Relaxed crystal structures

Sr2ScGaO5 (Ima2), relaxed in r2SCAN:
{"group": "Ima2", "cell": {"a": 15.115, "b": 5.926, "c": 5.696}, "sites": [["Sr", "8c", 0.1116, 0.0206, 0.495], ["Sc", "4a", 0, 0, 0.001], ["Ga", "4b", 0.25, 0.9278, 0.9704], ["O", "8c", 0.988, 0.2533, 0.2489], ["O", "8c", 0.1441, 0.0661, 0.0217], ["O", "4b", 0.25, 0.8409, 0.6493]]}

Sr2In2O5 (Ima2), relaxed in r2SCAN:
{"group": "Ima2", "cell": {"a": 15.862, "b": 6.066, "c": 5.836}, "sites": [["Sr", "8c", 0.107, 0.025, 0.495], ["In", "4a", 0, 0, 0.0086], ["In", "4b", 0.25, 0.9366, 0.9671], ["O", "8c", 0.9838, 0.2559, 0.2548], ["O", "8c", 0.1385, 0.0781, 0.0514], ["O", "4b", 0.25, 0.8823, 0.6093]]}

Sr2LuGaO5 (Ima2), relaxed in r2SCAN:
{"group": "Ima2", "cell": {"a": 15.072, "b": 6.103, "c": 5.868}, "sites": [["Sr", "8c", 0.1145, 0.0179, 0.495], ["Lu", "4a", 0, 0, 0.0029], ["Ga", "4b", 0.25, 0.9296, 0.9798], ["O", "8c", 0.9814, 0.2551, 0.2486], ["O", "8c", 0.1475, 0.0795, 0.0307], ["O", "4b", 0.25, 0.8276, 0.6687]]}

Sr2LuGaO5 (Ima2), relaxed in PBEsol:
{"group": "Ima2", "cell": {"a": 14.994, "b": 6.077, "c": 5.848}, "sites": [["Sr", "8c", 0.1141, 0.0179, 0.495], ["Lu", "4a", 0, 0, 0.004], ["Ga", "4b", 0.25, 0.9303, 0.9821], ["O", "8c", 0.9808, 0.2566, 0.248], ["O", "8c", 0.1471, 0.0813, 0.0378], ["O", "4b", 0.25, 0.8332, 0.6666]]}

Sr2LuAlO5 (Ima2), relaxed in r2SCAN:
{"group": "Ima2", "cell": {"a": 14.849, "b": 6.053, "c": 5.827}, "sites": [["Sr", "8c", 0.1174, 0.0133, 0.495], ["Lu", "4a", 0, 0, -0.0031], ["Al", "4b", 0.25, 0.9284, 0.9833], ["O", "8c", 0.9797, 0.2519, 0.2449], ["O", "8c", 0.1505, 0.0804, 0.0041], ["O", "4b", 0.25, 0.782, 0.7084]]}

Sr2ZnZrO5 (Ima2), relaxed in r2SCAN:
{"group": "Ima2", "cell": {"a": 15.283, "b": 5.942, "c": 5.81}, "sites": [["Sr", "8c", 0.1221, 0.0107, 0.495], ["Zr", "4a", 0, 0, 0.0078], ["Zn", "4b", 0.25, 0.9363, 0.9822], ["O", "8c", 0.982, 0.2564, 0.2564], ["O", "8c", 0.1343, 0.074, 0.039], ["O", "4b", 0.25, 0.8491, 0.6564]]}

Sr2CdZrO5 (Ima2), relaxed in r2SCAN:
{"group": "Ima2", "cell": {"a": 16.259, "b": 5.967, "c": 5.81}, "sites": [["Sr", "8c", 0.1153, 0.0172, 0.495], ["Zr", "4a", 0, 0, 0.0076], ["Cd", "4b", 0.25, 0.9452, 0.9711], ["O", "8c", 0.9835, 0.256, 0.2573], ["O", "8c", 0.1257, 0.0695, 0.0398], ["O", "4b", 0.25, 0.9043, 0.592]]}

Sr2PbZrO5 (Ima2), relaxed in r2SCAN:
{"group": "Ima2", "cell": {"a": 17.708, "b": 5.893, "c": 5.753}, "sites": [["Sr", "8c", 0.1115, 0.988, 0.495], ["Zr", "4a", 0, 0, -0.0218], ["Pb", "4b", 0.25, 0.967, 0.9685], ["O", "8c", 0.0199, 0.2471, 0.2238], ["O", "8c", 0.1145, 0.923, -0.0545], ["O", "4b", 0.25, 0.8986, 0.5799]]}

Sr2MgZrO5 (Ima2), relaxed in r2SCAN:
{"group": "Ima2", "cell": {"a": 15.299, "b": 5.975, "c": 5.809}, "sites": [["Sr", "8c", 0.1198, 0.0175, 0.495], ["Zr", "4a", 0, 0, 0.0056], ["Mg", "4b", 0.25, 0.9272, 0.9701], ["O", "8c", 0.9835, 0.256, 0.2542], ["O", "8c", 0.1348, 0.0693, 0.0333], ["O", "4b", 0.25, 0.856, 0.6412]]}

RbSrPaO4 (I4mm), relaxed in r2SCAN:
{"group": "I4mm", "cell": {"a": 4.415, "c": 13.128}, "sites": [["Pa", "2a", 0, 0, 0], ["Sr", "2a", 0, 0, 0.3488], ["Rb", "2a", 0, 0, 0.6458], ["O", "4b", 0, 0.5, 0.9815], ["O", "2a", 0, 0, 0.1607], ["O", "2a", 0, 0, 0.8429]]}

Sr2ZrO4 (Cmce), relaxed in r2SCAN:
{"group": "Cmce", "cell": {"a": 5.788, "b": 12.598, "c": 5.922}, "sites": [["Sr", "8f", 0, 0.3516, 0.015], ["Zr", "4a", 0, 0, 0], ["O", "8e", 0.25, 0.0203, 0.25], ["O", "8f", 0, 0.1643, 0.9364]]}
